Relaxed point defects in WN18 (P-3)

Each is one defect in a periodic cell, named by the atoms that it adds and removes. Nearby atoms may have rearranged, and its site needn't be the most stable one. Unless it was free, the lattice is the bulk crystal's, which may come from another functional.

One interstitial O atom (N108OW6, charge -1, atomic moments summing to 0.7 μB), loosely relaxed in r2SCAN+rVV10:
115
Lattice="9.2773 0 -7.2616 -4.6387 8.0344 -7.2616 4.6387 8.0344 7.2616" pbc="T T T"
N 5.477 9.5 -8.755
N 8.063 4.409 -8.481
N 5.674 6.448 -8.505
N -0.154 6.848 -8.537
N 2.782 7.951 -8.491
N 6.558 9.758 -8.479
N 6.176 13.029 -8.463
N 4.76 4.28 -8.392
N 5.244 5.389 -8.421
N 2.138 8.894 -8.41
N 1.481 9.913 -8.379
N 7.724 9.989 -8.255
W 4.835 2.643 -7.3
W -0.017 10.647 -7.335
W 9.223 5.457 -7.215
W 9.169 10.813 -7.242
W 4.235 13.475 -6.714
N 4.937 11.533 -6.587
N 4.239 10.6 -6.257
N -1.366 6.094 -6.233
N 1.469 6.135 -6.205
N -2.07 7.078 -6.188
N 8.141 14.504 -6.188
N 3.298 3.212 -6.114
N 9.292 3.837 -6.119
N 2.672 6.226 -6.106
N 7.784 6.23 -6.139
N -2.768 7.982 -6.097
N 0.242 9.053 -6.125
N 7.014 14.333 -6.061
N 8.829 2.726 -6.005
N 5.993 3.73 -6.035
N 3.802 6.351 -5.963
N 7.136 7.243 -6.009
N 9.478 9.219 -6.029
N 3.615 9.67 -5.978
N 1.043 11.642 -6.004
N 7.835 11.405 -5.893
N 8.425 1.665 -5.845
N 6.497 8.18 -5.841
N 5.84 14.167 -5.816
O 3.316 13.128 -5.316
N 2.843 2.856 -5.05
N 0.791 8.861 -5.064
N -1.953 10.63 -5.076
N 5.808 4.276 -4.97
N 10.086 9.082 -4.991
N 10.439 12.386 -5.045
N 5.642 0.983 -4.941
N 7.331 10.982 -4.881
N 0.902 12.062 -4.88
N 1.301 8.616 -4.063
N -2.318 10.225 -4.065
N 10.41 12.99 -4.067
N 2.36 2.561 -4.049
N 5.68 4.825 -3.968
N 10.661 8.897 -4.013
N 6.155 0.747 -3.939
N 6.815 10.625 -3.918
N 0.829 12.5 -3.821
N 11.302 5.036 -3.515
N 3.524 15.439 -3.355
N -0.996 3.293 -3.286
N 2.364 5.542 -3.254
N -1.355 7.32 -3.317
N 8.4 7.03 -3.165
N 7.293 13.575 -3.199
N 3.619 10.884 -3.135
N 8.253 3.507 -2.938
N 11.047 5.01 -2.376
N -1.073 3.851 -2.283
N -0.862 7.136 -2.294
N 6.746 13.195 -2.262
N 3.984 15.13 -2.349
N 1.895 5.255 -2.244
N 8.969 6.963 -2.154
N 3.59 11.593 -2.233
N 8.049 4.078 -1.96
N 12.342 8.075 -1.5
N 5.277 6.483 -1.367
N 1.081 14.445 -1.378
N 0.913 1.74 -1.297
N 11.652 8.956 -1.262
N 3.491 12.33 -1.276
N 6.216 12.75 -1.27
N 2.057 1.746 -1.237
N 3.268 1.733 -1.213
N 1.462 4.911 -1.169
N 4.94 5.399 -1.22
N -0.341 7.001 -1.211
N 2.606 8.061 -1.233
N 1.943 8.993 -1.154
N 0.506 13.473 -1.188
N 4.547 4.256 -1.127
N 9.577 6.912 -1.113
N 5.757 9.555 -1.086
N 6.895 9.677 -1.083
N 8.103 9.783 -1.128
N 10.938 9.918 -1.075
N 1.271 10 -1.124
N 7.746 4.681 -0.953
N -0.131 12.453 -1.049
W 4.719 13.327 -0.048
N 7.682 7.11 0.463
N 3.023 3.042 1.112
N 1.333 6.331 1.125
N 4.125 10.66 1.115
N 4.746 11.7 1.055
N 2.54 6.235 1.211
N 6.797 7.449 1.222
N 3.57 9.664 1.222
N 1.254 11.767 1.181
N 3.673 6.163 1.344
N 9.734 9.198 1.26
N 5.963 7.869 1.895

One interstitial O atom (N108OW6, charge +1, atomic moments summing to 0.7 μB), loosely relaxed in r2SCAN+rVV10:
115
Lattice="9.2773 0 -7.2616 -4.6387 8.0344 -7.2616 4.6387 8.0344 7.2616" pbc="T T T"
N 8.028 4.346 -8.673
N 5.608 6.428 -8.599
N 5.115 5.404 -8.462
N 2.792 7.883 -8.548
N 5.502 9.792 -8.531
N 4.557 4.331 -8.372
N -0.246 6.864 -8.435
N 2.084 8.769 -8.385
N 6.641 9.86 -8.415
N 7.848 9.898 -8.351
N 1.361 9.733 -8.281
N 6.162 12.888 -8.31
W -0.062 10.589 -7.251
W 9.281 10.694 -7.254
W 4.79 13.512 -7.025
N 9.312 3.689 -6.364
N 7.821 6.125 -6.36
N 8.739 2.622 -6.276
N 7.164 7.13 -6.202
N 8.24 1.605 -6.108
N 5.848 3.705 -6.086
N -1.452 6.122 -6.125
N 1.4 6.143 -6.128
N 2.608 6.249 -6.1
N -2.124 7.131 -6.104
N 9.495 9.103 -6.052
N 1.222 11.664 -6.096
N 4.727 11.816 -6.091
N 3.141 3.285 -6.011
N 3.743 6.384 -6.018
N -2.787 8.063 -6.033
N 6.511 8.053 -6.012
N 4.184 10.729 -6.034
N 7.816 11.28 -5.998
N 6.115 14.393 -5.951
N 0.184 9.114 -5.933
N 3.711 9.694 -5.931
N 7.335 14.415 -5.933
N 8.47 14.49 -5.846
N 5.454 1.044 -4.969
N 2.695 2.869 -4.967
N 5.815 4.283 -5.025
N 10.031 8.838 -5.002
N 7.356 10.848 -4.964
N -2.011 10.92 -4.986
N 1.086 12.234 -5.033
N 10.415 12.252 -4.961
N 0.821 8.906 -4.926
N 8.821 4.256 -4.126
N 6.033 0.875 -3.989
N 2.228 2.514 -3.977
N 5.855 4.859 -4.029
N 10.528 8.523 -4.014
N 1.406 8.647 -3.971
N 6.868 10.482 -3.99
N -2.534 10.664 -3.994
N 1.008 12.797 -4.035
N 10.372 12.846 -3.977
O 9.249 5.312 -3.922
N 2.629 5.531 -3.32
N -1.458 7.578 -3.323
N 3.535 11.247 -3.25
N 7.025 13.461 -3.219
N 3.377 15.42 -3.237
N 11.843 5.503 -3.064
N 7.779 7.514 -3.002
N -1.174 3.645 -2.394
N 2.044 5.202 -2.388
N -0.886 7.228 -2.39
N 3.49 11.799 -2.242
N 6.54 13.135 -2.228
N 3.867 15.128 -2.238
N 11.33 5.215 -2.08
N 8.357 7.172 -2.072
N 7.653 3.605 -1.898
N 0.837 1.608 -1.361
N 1.474 4.806 -1.398
N -0.262 6.925 -1.401
N 2.74 7.941 -1.258
N 5.468 9.627 -1.282
N 1.005 14.463 -1.299
N 1.966 1.684 -1.19
N 5.651 6.266 -1.167
N 11.954 7.97 -1.223
N 3.382 12.351 -1.172
N 6.087 12.751 -1.176
N 3.17 1.719 -1.058
N 4.571 4.169 -1.146
N 8.057 4.29 -1.115
N 5.133 5.242 -1.134
N 9.008 6.878 -1.092
N 2.085 8.874 -1.15
N 11.29 8.902 -1.147
N 6.595 9.77 -1.137
N 1.419 9.885 -1.088
N 10.62 9.909 -1.115
N 0.538 13.427 -1.147
N 7.798 9.881 -1.046
N 0.001 12.346 -1.048
W -0.025 5.356 -0.206
W 9.217 10.746 -0.019
W 4.62 13.337 0.066
N 1.347 6.16 0.96
N 2.552 6.193 1.099
N 4.631 11.692 1.14
N 3.125 3.206 1.222
N 4.098 10.603 1.171
N 7.904 6.174 1.252
N 3.681 6.269 1.275
N 7.16 7.134 1.272
N 6.442 8.022 1.348
N 9.483 9.196 1.253
N 3.622 9.565 1.258
N 1.246 11.648 1.26
N 3.475 11.006 3.938

One interstitial Ni atom (N108NiW6, charge +2, atomic moments summing to 1.9 μB), loosely relaxed in r2SCAN+rVV10:
115
Lattice="9.2773 0 -7.2616 -4.6387 8.0344 -7.2616 4.6387 8.0344 7.2616" pbc="T T T"
N 5.645 6.413 -8.54
N -0.264 6.923 -8.46
N 2.74 7.984 -8.523
N 5.534 9.691 -8.547
N 6.123 12.827 -8.465
N 8.058 4.339 -8.447
N 5.133 5.397 -8.409
N 2.106 8.929 -8.402
N 6.669 9.766 -8.412
N 4.547 4.338 -8.322
N 7.878 9.799 -8.317
N 1.474 9.962 -8.322
W 4.572 2.703 -7.237
W 9.281 10.641 -7.239
N 1.454 6.173 -6.205
N 7.851 6.206 -6.204
N 4.623 11.723 -6.206
N 8.551 1.548 -6.1
N 8.932 2.646 -6.129
N 9.34 3.76 -6.094
N -1.409 6.117 -6.104
N 2.655 6.283 -6.075
N -2.17 7.026 -6.138
N 7.152 7.189 -6.082
N -2.931 7.905 -6.104
N 4.111 10.63 -6.08
N 6.004 14.234 -6.11
N 7.172 14.44 -6.137
N 8.312 14.664 -6.098
N 3.151 3.238 -5.97
N 5.848 3.673 -6.041
N 9.535 9.15 -5.967
N 0.255 9.177 -6.031
N 7.814 11.272 -6.034
N 1.226 11.729 -5.976
N 3.781 6.408 -5.916
N 6.477 8.101 -5.929
N 3.65 9.595 -5.923
N 5.478 0.936 -5.011
N 5.824 4.279 -4.994
N 0.797 8.9 -4.985
N -1.926 10.862 -5.008
N 7.305 10.942 -4.987
N 10.365 12.317 -5.023
N 2.675 2.815 -4.938
N 10.133 8.945 -4.933
N 1.103 12.346 -4.94
N 6.015 0.706 -4.022
N 2.177 2.46 -3.967
N 5.847 4.875 -4.012
N 1.307 8.585 -4.004
N 10.685 8.687 -3.961
N -2.39 10.511 -4.018
N 6.782 10.66 -4.003
N 10.298 12.894 -4.031
N 1.05 12.951 -3.966
N 8.226 3.118 -3.297
N 2.494 5.41 -3.26
N -1.409 7.384 -3.306
N 7.97 7.489 -3.258
N 3.433 11.199 -3.253
N 7.1 13.607 -3.298
N -1.021 3.176 -3.231
N 11.669 5.56 -3.244
N 3.261 15.361 -3.241
N 8.172 3.723 -2.323
N 1.97 5.128 -2.276
N 11.203 5.208 -2.255
N -0.856 7.126 -2.333
N 8.48 7.172 -2.277
N 3.455 11.794 -2.269
N 6.602 13.254 -2.325
N 3.798 15.133 -2.251
N -1.088 3.753 -2.24
N 8.049 4.341 -1.288
N 5.626 6.476 -1.341
N -0.258 6.921 -1.299
N 2.801 7.968 -1.336
N 5.495 9.662 -1.348
N 6.127 12.833 -1.293
N 0.964 1.405 -1.165
N 3.272 1.834 -1.156
N 1.462 4.797 -1.229
N 5.165 5.44 -1.185
N 9.022 6.894 -1.232
N 12.207 8.166 -1.159
N 2.126 8.88 -1.183
N 6.621 9.788 -1.188
N 10.685 9.954 -1.16
N -0.064 12.309 -1.17
N 3.429 12.398 -1.221
N 0.725 14.521 -1.163
N 2.104 1.628 -1.128
N 4.653 4.348 -1.06
N 11.446 9.045 -1.125
N 1.427 9.864 -1.061
N 7.822 9.898 -1.058
N 0.344 13.423 -1.134
Ni -0.001 0 -0.001
W 4.691 2.724 0.022
W 9.224 5.311 -0.029
W -0.003 5.43 -0.024
W 4.705 13.366 -0.026
N 7.804 6.107 1.057
N 1.398 6.271 1.053
N 2.607 6.303 1.147
N 7.171 7.14 1.138
N 4.142 10.673 1.146
N 4.728 11.732 1.059
N 3.153 3.241 1.201
N 9.54 9.148 1.198
N 1.22 11.732 1.184
N 3.742 6.378 1.283
N 6.537 8.085 1.259
N 3.63 9.657 1.275

One interstitial Ni atom (N108NiW6, charge +4), loosely relaxed in r2SCAN+rVV10:
115
Lattice="9.2773 0 -7.2616 -4.6387 8.0344 -7.2616 4.6387 8.0344 7.2616" pbc="T T T"
N 8.041 4.326 -8.5
N 5.643 6.39 -8.499
N -0.271 6.947 -8.502
N 2.722 8.005 -8.484
N 5.563 9.71 -8.51
N 6.156 12.821 -8.501
N 5.152 5.366 -8.362
N 2.071 8.937 -8.357
N 6.694 9.802 -8.369
N 4.581 4.296 -8.271
N 7.905 9.85 -8.274
N 1.423 9.962 -8.274
W 4.57 2.68 -7.172
W 9.31 10.653 -7.176
W 0.031 10.781 -7.179
N 8.954 2.54 -6.195
N 9.355 3.643 -6.152
N -1.524 6.15 -6.155
N 7.846 6.149 -6.226
N 1.404 6.2 -6.222
N -2.276 7.052 -6.192
N 4.665 11.747 -6.22
N 6.089 14.304 -6.154
N 7.244 14.515 -6.188
N 8.535 1.438 -6.136
N 2.603 6.305 -6.057
N 7.155 7.136 -6.062
N -3.019 7.967 -6.132
N 4.157 10.655 -6.056
N 8.405 14.714 -6.118
N 3.121 3.216 -5.977
N 5.821 3.633 -5.968
N 9.574 9.13 -5.976
N 0.231 9.222 -5.963
N 7.855 11.25 -5.969
N 1.219 11.771 -5.977
N 3.728 6.42 -5.883
N 6.493 8.052 -5.891
N 3.695 9.623 -5.884
N 5.488 0.919 -4.97
N 5.87 4.301 -4.961
N 0.794 8.851 -4.959
N -1.945 10.864 -4.971
N 7.261 10.965 -4.955
N 10.371 12.331 -4.967
N 2.662 2.79 -4.936
N 10.165 8.939 -4.931
N 1.088 12.373 -4.93
N 6.026 0.703 -3.98
N 2.178 2.435 -3.959
N 5.961 4.948 -4.016
N 1.316 8.457 -4.014
N 10.71 8.691 -3.953
N -2.393 10.506 -3.978
N 6.662 10.724 -4.004
N 10.291 12.904 -3.976
N 1.03 12.964 -3.949
N 8.247 3.104 -3.31
N -1.013 3.169 -3.285
N 2.61 5.349 -3.262
N 11.677 5.566 -3.287
N -1.429 7.378 -3.31
N 3.316 11.122 -3.251
N 7.101 13.635 -3.306
N 3.247 15.368 -3.284
N 7.964 7.615 -3.247
N -1.094 3.741 -2.294
N 8.19 3.697 -2.33
N 2.014 5.106 -2.31
N 11.227 5.207 -2.296
N -0.886 7.13 -2.332
N 8.486 7.219 -2.303
N 3.407 11.768 -2.305
N 6.617 13.281 -2.329
N 3.786 15.151 -2.295
N 5.582 6.446 -1.382
N 2.785 8.018 -1.372
N 5.549 9.652 -1.379
N 8.058 4.301 -1.285
N 1.423 4.819 -1.295
N 9.048 6.847 -1.299
N -0.296 6.938 -1.287
N 3.457 12.436 -1.298
N 6.157 12.855 -1.288
N 5.12 5.415 -1.209
N 2.123 8.935 -1.201
N 6.673 9.767 -1.205
N 0.868 1.352 -1.149
N 2.029 1.552 -1.078
N 3.184 1.764 -1.11
N 12.294 8.103 -1.135
N 11.55 9.017 -1.073
N 10.798 9.919 -1.11
N -0.077 12.426 -1.11
N 0.324 13.529 -1.068
N 0.742 14.631 -1.128
N 4.611 4.323 -1.046
N 1.433 9.922 -1.037
N 7.873 9.872 -1.04
W 9.243 5.289 -0.088
W -0.031 5.416 -0.087
W 4.712 13.392 -0.09
Ni 13.913 8.034 -0.002
N 7.851 6.112 1.011
N 1.369 6.218 1.01
N 4.695 11.772 1.007
N 2.58 6.266 1.105
N 7.202 7.136 1.095
N 4.125 10.702 1.099
N 3.124 3.249 1.233
N 3.712 6.358 1.245
N 6.55 8.068 1.222
N 9.545 9.123 1.237
N 3.633 9.678 1.237
N 1.236 11.745 1.239

One interstitial Ni atom (N108NiW6), loosely relaxed in r2SCAN+rVV10:
115
Lattice="9.2773 0 -7.2616 -4.6387 8.0344 -7.2616 4.6387 8.0344 7.2616" pbc="T T T"
Ni 4.638 8.035 -14.52
N 5.642 6.424 -8.553
N 5.526 9.689 -8.555
N 8.036 4.346 -8.47
N -0.25 6.936 -8.484
N 2.758 7.982 -8.535
N 6.127 12.819 -8.488
N 4.601 4.319 -8.351
N 5.153 5.395 -8.428
N 2.1 8.913 -8.421
N 6.66 9.79 -8.428
N 1.435 9.924 -8.354
N 7.867 9.86 -8.347
W 0.021 5.358 -7.261
N 9.327 3.695 -6.173
N -1.456 6.152 -6.179
N 1.418 6.211 -6.171
N 7.84 6.155 -6.168
N 4.676 11.746 -6.168
N 6.06 14.263 -6.186
N 8.489 1.491 -6.097
N 8.873 2.589 -6.144
N 2.625 6.291 -6.095
N -2.192 7.094 -6.148
N 7.163 7.158 -6.104
N -2.954 7.973 -6.098
N 4.13 10.666 -6.093
N 7.243 14.425 -6.147
N 8.386 14.646 -6.092
N 3.157 3.242 -6.014
N 5.88 3.662 -6.028
N 3.759 6.398 -5.972
N 6.497 8.084 -5.991
N 0.24 9.148 -6.027
N 9.535 9.154 -6.019
N 3.646 9.635 -5.969
N 7.807 11.302 -6.025
N 1.22 11.722 -6.029
N 5.469 0.918 -4.995
N 2.708 2.847 -4.962
N 5.762 4.248 -4.975
N 0.81 8.957 -4.976
N 10.094 8.961 -4.964
N -1.937 10.871 -4.998
N 7.357 10.903 -4.975
N 1.108 12.304 -4.974
N 10.387 12.318 -5.008
N 6.014 0.682 -4.01
N 2.23 2.511 -3.971
N 5.711 4.824 -3.981
N 1.339 8.712 -3.985
N 10.622 8.714 -3.972
N -2.41 10.521 -4.009
N 6.883 10.568 -3.981
N 1.059 12.886 -3.983
N 10.322 12.906 -4.021
N 8.218 3.185 -3.283
N 2.395 5.501 -3.283
N 11.691 5.549 -3.257
N -1.345 7.357 -3.293
N 7.937 7.363 -3.283
N 3.568 11.251 -3.279
N 7.042 13.557 -3.296
N 3.259 15.382 -3.253
N -1.046 3.163 -3.241
N -1.111 3.751 -2.254
N 8.167 3.766 -2.292
N 1.92 5.166 -2.29
N 11.215 5.198 -2.271
N -0.817 7.109 -2.301
N 8.466 7.116 -2.292
N 3.516 11.826 -2.284
N 6.567 13.221 -2.304
N 3.805 15.149 -2.267
N 5.63 6.435 -1.295
N 2.78 7.987 -1.277
N 5.522 9.672 -1.294
N 6.12 12.828 -1.251
N 0.89 1.427 -1.161
N 8.054 4.348 -1.237
N 1.47 4.766 -1.241
N 5.146 5.404 -1.173
N -0.257 6.915 -1.247
N 9.036 6.923 -1.242
N 12.231 8.098 -1.159
N 2.114 8.913 -1.163
N 6.656 9.778 -1.169
N 3.396 12.411 -1.231
N 0.786 14.579 -1.158
N 2.033 1.645 -1.114
N 3.217 1.806 -1.083
N 4.6 4.323 -1.1
N 11.469 8.977 -1.11
N 1.437 9.917 -1.096
N 7.863 9.857 -1.093
N 10.733 9.919 -1.081
N -0.051 12.374 -1.089
N 0.401 13.48 -1.115
W 4.643 2.685 -0.005
W 0 5.368 0.002
W 9.272 5.352 -0.002
W 0.001 10.701 -0.003
W 9.26 10.713 -0.001
N 7.843 6.147 1.087
N 1.41 6.21 1.082
N 4.675 11.75 1.089
N 3.147 3.25 1.217
N 2.618 6.279 1.162
N 7.176 7.157 1.156
N 9.524 9.135 1.223
N 4.122 10.674 1.165
N 1.241 11.725 1.208
N 3.751 6.381 1.288
N 6.517 8.087 1.271
N 3.635 9.645 1.288

One interstitial Ni atom (N108NiW6, charge +1, atomic moments summing to 1 μB), loosely relaxed in r2SCAN+rVV10:
115
Lattice="9.2773 0 -7.2616 -4.6387 8.0344 -7.2616 4.6387 8.0344 7.2616" pbc="T T T"
N 8.043 4.346 -8.455
N 5.642 6.42 -8.541
N -0.264 6.924 -8.456
N 2.745 7.978 -8.516
N 5.522 9.688 -8.548
N 6.121 12.815 -8.478
N 5.135 5.402 -8.411
N 2.108 8.923 -8.402
N 6.656 9.77 -8.413
N 4.555 4.339 -8.325
N 7.864 9.815 -8.321
N 1.468 9.95 -8.33
W 0.061 5.333 -7.279
W 9.272 10.662 -7.252
W 4.604 13.352 -7.28
W 4.575 2.702 -7.246
N 1.452 6.174 -6.2
N 7.85 6.2 -6.187
N 4.633 11.72 -6.198
N 8.511 1.543 -6.077
N 8.899 2.639 -6.127
N 9.334 3.749 -6.136
N -1.405 6.123 -6.117
N 2.653 6.282 -6.075
N -2.169 7.034 -6.148
N 7.157 7.189 -6.088
N -2.935 7.906 -6.122
N 4.113 10.631 -6.087
N 6.022 14.225 -6.148
N 7.199 14.412 -6.146
N 8.339 14.636 -6.096
N 3.151 3.242 -5.977
N 5.856 3.667 -6.047
N 0.237 9.156 -6.042
N 9.528 9.152 -5.981
N 7.807 11.299 -6.035
N 1.234 11.717 -5.984
N 3.78 6.407 -5.919
N 6.48 8.102 -5.945
N 3.649 9.595 -5.933
N 5.478 0.931 -5.018
N 5.819 4.27 -4.999
N 0.793 8.9 -4.998
N -1.927 10.871 -5.001
N 7.32 10.946 -4.986
N 10.371 12.306 -5.018
N 2.679 2.813 -4.947
N 10.122 8.95 -4.947
N 1.109 12.332 -4.95
N 6.015 0.699 -4.028
N 2.183 2.451 -3.977
N 5.832 4.862 -4.014
N 1.308 8.594 -4.016
N 10.678 8.695 -3.974
N -2.396 10.515 -4.014
N 6.809 10.655 -3.997
N 1.051 12.939 -3.976
N 10.295 12.884 -4.027
N 8.226 3.131 -3.288
N 2.468 5.414 -3.267
N -1.401 7.376 -3.291
N 3.446 11.208 -3.251
N 7.094 13.617 -3.287
N -1.02 3.184 -3.237
N 11.674 5.557 -3.249
N 7.968 7.477 -3.246
N 3.261 15.369 -3.236
N 8.167 3.739 -2.314
N 1.957 5.123 -2.278
N 11.205 5.2 -2.263
N -0.846 7.121 -2.318
N 8.484 7.17 -2.265
N 3.458 11.8 -2.266
N 6.598 13.256 -2.316
N -1.096 3.762 -2.246
N 3.798 15.138 -2.246
N 8.043 4.355 -1.28
N 5.627 6.476 -1.331
N -0.251 6.919 -1.284
N 2.796 7.969 -1.318
N 5.497 9.663 -1.344
N 6.126 12.828 -1.286
N 0.938 1.434 -1.169
N 1.47 4.77 -1.229
N 5.164 5.439 -1.177
N 9.04 6.913 -1.221
N 2.118 8.882 -1.175
N 6.624 9.789 -1.187
N 3.42 12.402 -1.217
N 0.765 14.527 -1.187
N 2.078 1.657 -1.119
N 3.254 1.844 -1.117
N 4.644 4.35 -1.066
N 12.211 8.165 -1.142
N 11.444 9.036 -1.116
N 1.425 9.871 -1.076
N 7.825 9.896 -1.063
N 10.68 9.947 -1.146
N -0.058 12.321 -1.127
N 0.377 13.431 -1.137
Ni 0 0.001 -0.001
W 4.675 2.714 0.016
W 0.005 5.412 -0.013
N 7.809 6.119 1.065
N 1.414 6.256 1.058
N 2.623 6.301 1.149
N 7.169 7.147 1.137
N 4.14 10.669 1.148
N 4.72 11.732 1.062
N 3.157 3.255 1.214
N 9.541 9.147 1.192
N 1.233 11.723 1.19
N 3.757 6.383 1.284
N 6.532 8.091 1.251
N 3.633 9.651 1.277

One interstitial Ni atom (N108NiW6, charge +3, atomic moments summing to 1.2 μB), loosely relaxed in r2SCAN+rVV10:
115
Lattice="9.2773 0 -7.2616 -4.6387 8.0344 -7.2616 4.6387 8.0344 7.2616" pbc="T T T"
N 5.651 6.419 -8.524
N -0.271 6.906 -8.473
N 2.746 7.979 -8.501
N 5.526 9.683 -8.543
N 6.117 12.827 -8.472
N 8.068 4.338 -8.445
N 5.147 5.401 -8.389
N 2.106 8.921 -8.385
N 6.66 9.764 -8.407
N 4.564 4.339 -8.3
N 7.87 9.801 -8.313
N 1.467 9.951 -8.311
W 0.076 5.345 -7.277
W 4.591 13.33 -7.282
W 9.282 10.639 -7.246
N 1.456 6.172 -6.192
N 7.855 6.217 -6.191
N 4.614 11.717 -6.196
N 8.55 1.549 -6.106
N 8.928 2.648 -6.129
N 9.333 3.763 -6.085
N -1.4 6.126 -6.106
N 2.658 6.279 -6.058
N -2.164 7.035 -6.141
N 7.152 7.198 -6.064
N -2.925 7.911 -6.108
N 4.106 10.624 -6.064
N 6.014 14.224 -6.111
N 7.182 14.436 -6.137
N 8.32 14.665 -6.097
N 3.149 3.231 -5.975
N 5.864 3.655 -6.043
N 0.242 9.187 -6.027
N 9.532 9.154 -5.972
N 7.807 11.285 -6.044
N 1.231 11.731 -5.989
N 3.783 6.402 -5.895
N 6.475 8.106 -5.907
N 3.651 9.587 -5.9
N 5.481 0.941 -5.003
N 5.842 4.272 -5.005
N 0.792 8.89 -4.993
N -1.922 10.867 -5.003
N 7.295 10.963 -4.998
N 1.102 12.347 -4.953
N 10.356 12.309 -5.024
N 2.672 2.804 -4.945
N 10.136 8.953 -4.94
N 6.016 0.704 -4.014
N 2.176 2.444 -3.975
N 5.881 4.876 -4.026
N 1.303 8.554 -4.02
N 10.694 8.698 -3.97
N -2.386 10.516 -4.013
N 6.765 10.693 -4.014
N 10.288 12.876 -4.027
N 1.047 12.951 -3.978
N 8.232 3.114 -3.285
N 11.663 5.556 -3.253
N -1.417 7.372 -3.293
N 7.102 13.625 -3.286
N 3.257 15.363 -3.252
N -1.011 3.196 -3.242
N 2.51 5.374 -3.247
N 7.974 7.521 -3.241
N 3.394 11.2 -3.235
N 8.176 3.721 -2.312
N 1.981 5.105 -2.262
N 11.198 5.205 -2.263
N -0.859 7.116 -2.323
N 8.487 7.184 -2.268
N 3.431 11.801 -2.254
N 6.604 13.267 -2.317
N 3.792 15.125 -2.264
N -1.078 3.763 -2.245
N 5.627 6.483 -1.361
N 2.802 7.963 -1.356
N 5.494 9.671 -1.366
N 8.049 4.34 -1.278
N -0.255 6.913 -1.292
N 6.124 12.841 -1.288
N 0.957 1.404 -1.168
N 3.264 1.843 -1.155
N 1.472 4.784 -1.214
N 5.173 5.446 -1.197
N 9.04 6.888 -1.235
N 12.202 8.158 -1.157
N 2.124 8.871 -1.199
N 6.62 9.794 -1.202
N 10.68 9.946 -1.157
N -0.059 12.308 -1.182
N 3.405 12.413 -1.213
N 0.727 14.522 -1.16
N 2.095 1.633 -1.129
N 4.665 4.352 -1.066
N 11.442 9.035 -1.124
N 1.421 9.852 -1.072
N 7.821 9.9 -1.069
N 0.347 13.423 -1.138
Ni -0.001 0.001 -0.002
W 4.682 2.738 0.016
W -0.008 5.43 -0.014
W 9.202 10.729 0.016
N 7.811 6.117 1.043
N 1.407 6.268 1.047
N 4.712 11.731 1.034
N 2.617 6.306 1.141
N 7.173 7.147 1.118
N 4.129 10.669 1.124
N 3.158 3.244 1.205
N 6.533 8.089 1.236
N 9.545 9.16 1.206
N 1.21 11.734 1.176
N 3.751 6.385 1.278
N 3.625 9.651 1.26

One interstitial Fe atom (FeN108W6, charge +2, atomic moments summing to 3.8 μB), loosely relaxed in r2SCAN+rVV10:
115
Lattice="9.2773 0 -7.2616 -4.6387 8.0344 -7.2616 4.6387 8.0344 7.2616" pbc="T T T"
N 5.663 6.439 -8.529
N 2.759 7.958 -8.517
N 5.504 9.694 -8.537
N 8.074 4.355 -8.42
N 5.129 5.436 -8.396
N -0.268 6.897 -8.434
N 2.147 8.917 -8.395
N 6.639 9.742 -8.399
N 6.105 12.85 -8.438
N 4.518 4.39 -8.301
N 7.849 9.746 -8.298
N 1.536 9.963 -8.31
W 4.538 2.74 -7.231
W 9.259 10.595 -7.245
W 0.103 10.761 -7.23
N 1.487 6.125 -6.222
N 7.871 6.272 -6.222
N 4.566 11.717 -6.222
N 8.579 1.61 -6.102
N 8.943 2.713 -6.114
N 5.842 3.697 -6.06
N 9.345 3.83 -6.069
N -1.359 6.07 -6.081
N 2.681 6.268 -6.068
N -2.125 6.974 -6.123
N 7.147 7.233 -6.077
N -2.894 7.846 -6.105
N 0.278 9.151 -6.06
N 4.084 10.615 -6.076
N 7.793 11.267 -6.065
N 5.938 14.219 -6.081
N 7.105 14.433 -6.118
N 8.242 14.673 -6.101
N 3.147 3.265 -5.938
N 3.799 6.426 -5.883
N 6.449 8.123 -5.9
N 9.507 9.143 -5.936
N 3.651 9.571 -5.897
N 1.255 11.709 -5.942
N 5.473 0.966 -5.03
N 5.855 4.303 -5.013
N 0.802 8.844 -5.013
N -1.895 10.85 -5.027
N 7.271 10.968 -5.015
N 10.343 12.287 -5.044
N 2.659 2.808 -4.927
N 10.137 8.944 -4.921
N 1.108 12.355 -4.928
N 6.004 0.743 -4.036
N 2.15 2.422 -3.974
N 5.916 4.899 -4.032
N 1.293 8.499 -4.033
N 10.72 8.693 -3.964
N -2.35 10.503 -4.03
N 6.733 10.718 -4.03
N 10.269 12.853 -4.046
N 1.033 12.984 -3.971
N 8.244 3.087 -3.292
N -1.443 7.378 -3.299
N 7.128 13.647 -3.292
N -0.995 3.215 -3.216
N 2.549 5.35 -3.236
N 11.629 5.569 -3.232
N 7.981 7.575 -3.232
N 3.359 11.173 -3.235
N 3.271 15.326 -3.225
N 8.17 3.717 -2.335
N 2.01 5.1 -2.251
N -0.86 7.126 -2.343
N 8.474 7.229 -2.252
N 3.418 11.767 -2.253
N 6.619 13.261 -2.339
N -1.067 3.782 -2.219
N 11.174 5.222 -2.236
N 3.802 15.103 -2.231
N 5.625 6.502 -1.369
N 2.824 7.947 -1.364
N 5.475 9.647 -1.381
N 8.024 4.364 -1.321
N -0.229 6.927 -1.328
N 6.132 12.806 -1.327
N 1.035 1.396 -1.161
N 3.339 1.852 -1.182
N 1.488 4.801 -1.202
N 5.193 5.458 -1.19
N 8.998 6.921 -1.207
N 12.17 8.226 -1.157
N 2.127 8.838 -1.186
N 6.594 9.803 -1.194
N 10.633 9.999 -1.181
N -0.067 12.24 -1.194
N 3.431 12.37 -1.204
N 0.698 14.46 -1.162
N 2.173 1.637 -1.145
N 11.4 9.097 -1.138
N 0.335 13.357 -1.15
N 4.711 4.355 -1.043
N 1.404 9.799 -1.04
N 7.787 9.944 -1.04
Fe -0.001 0 -0.001
W 9.179 5.313 -0.035
W 0.02 5.471 -0.022
W 4.735 13.324 -0.035
N 7.742 6.106 1.044
N 1.429 6.324 1.033
N 4.758 11.677 1.04
N 2.638 6.328 1.135
N 7.13 7.15 1.13
N 4.148 10.632 1.135
N 3.172 3.221 1.174
N 9.542 9.173 1.173
N 1.202 11.714 1.157
N 3.774 6.376 1.272
N 6.516 8.109 1.253
N 3.613 9.629 1.268
